Relaxed surfaces of Ti4NiBi2 (I4/mcm)

Miller indices refer to the conventional cell with roughly a = 10.5 Å, c = 4.8 Å. A slab's termination, or an adsorbate's site, needn't be the most stable one. Unless it was free, the lattice is the bulk crystal's, which may come from another functional.

A (110) slab (16 Bi, 8 Ni and 32 Ti atoms), relaxed in r2SCAN+rVV10:
56
Lattice="4.7722 0 0 0 14.9925 0 0 0 29.6925" pbc="T T F"
Bi 2.386 8.677 7.326
Bi 2.386 13.809 7.326
Ti 0 8.328 8.99
Ti 0 14.161 8.99
Ti 2.386 0.884 9.167
Bi 2.386 3.748 9.232
Ti 2.386 6.612 9.167
Bi 0 11.244 9.323
Ti 2.386 9.576 10.212
Ti 2.386 12.912 10.211
Ti 0 2.103 10.253
Ti 0 5.393 10.253
Ni 1.188 7.509 11.133
Ni 3.584 7.509 11.133
Ni 1.188 14.979 11.132
Ni 3.584 14.979 11.132
Ti 2.386 2.109 11.924
Ti 2.386 5.387 11.924
Ti 0 9.613 11.942
Ti 0 12.875 11.941
Bi 0 3.748 12.732
Bi 2.386 11.244 12.703
Ti 0 0.838 13.212
Ti 0 6.659 13.213
Ti 2.386 8.345 13.203
Ti 2.386 14.143 13.202
Bi 2.386 1.67 14.84
Bi 2.386 5.826 14.841
Bi 0 9.166 14.852
Bi 0 13.323 14.852
Ti 0 0.849 16.49
Ti 0 6.647 16.49
Ti 2.386 8.334 16.48
Ti 2.386 14.155 16.48
Bi 0 3.748 16.989
Bi 2.386 11.244 16.96
Ti 2.386 2.117 17.751
Ti 2.386 5.379 17.751
Ti 0 9.605 17.769
Ti 0 12.883 17.768
Ni 1.198 0.013 18.56
Ni 3.574 0.013 18.56
Ni 1.198 7.483 18.56
Ni 3.574 7.483 18.56
Ti 2.386 9.6 19.439
Ti 2.386 12.889 19.439
Ti 0 2.08 19.481
Ti 0 5.416 19.481
Bi 2.386 3.748 20.37
Ti 0 8.38 20.526
Bi 0 11.244 20.461
Ti 0 14.108 20.526
Ti 2.386 0.832 20.703
Ti 2.386 6.665 20.703
Bi 0 1.181 22.366
Bi 0 6.313 22.366

A (110) slab (16 Bi, 8 Ni and 32 Ti atoms), relaxed in r2SCAN+rVV10 with the first 24 atoms held:
56
Lattice="4.7722 0 0 0 14.9925 0 0 0 28.0385" pbc="T T F"
Bi 2.386 3.748 11.093
Bi 0 11.244 11.093
Ti 2.386 0.846 11.538
Ti 2.386 6.65 11.538
Ti 0 8.342 11.538
Ti 0 14.146 11.538
Bi 0 1.649 13.192
Bi 0 5.848 13.192
Bi 2.386 9.145 13.192
Bi 2.386 13.344 13.192
Ti 2.386 0.846 14.846
Ti 2.386 6.65 14.846
Ti 0 8.342 14.846
Ti 0 14.146 14.846
Bi 2.386 3.748 15.292
Bi 0 11.244 15.292
Ti 0 2.094 16.094
Ti 0 5.402 16.094
Ti 2.386 9.59 16.094
Ti 2.386 12.898 16.094
Ni 1.193 0 16.94
Ni 3.579 0 16.94
Ni 1.193 7.496 16.94
Ni 3.579 7.496 16.94
Ti 0 0.761 7.45
Ti 0 6.735 7.45
Ti 2.386 8.257 7.45
Ti 2.386 14.231 7.45
Bi 0 3.748 7.565
Bi 2.386 11.244 7.565
Ti 2.386 2.098 8.56
Ti 2.386 5.398 8.56
Ti 0 9.594 8.56
Ti 0 12.895 8.56
Ni 1.193 0 9.496
Ni 3.579 0 9.496
Ni 1.193 7.496 9.496
Ni 3.579 7.496 9.496
Ti 0 2.133 10.247
Ti 0 5.363 10.247
Ti 2.386 9.629 10.247
Ti 2.386 12.86 10.247
Ti 2.386 2.083 17.783
Ti 2.386 5.413 17.783
Ti 0 9.579 17.783
Ti 0 12.909 17.783
Bi 0 3.748 18.655
Bi 2.386 11.244 18.655
Ti 0 0.892 18.997
Ti 0 6.605 18.997
Ti 2.386 8.388 18.997
Ti 2.386 14.101 18.997
Bi 2.386 1.48 20.672
Bi 2.386 6.016 20.672
Bi 0 8.976 20.672
Bi 0 13.513 20.672
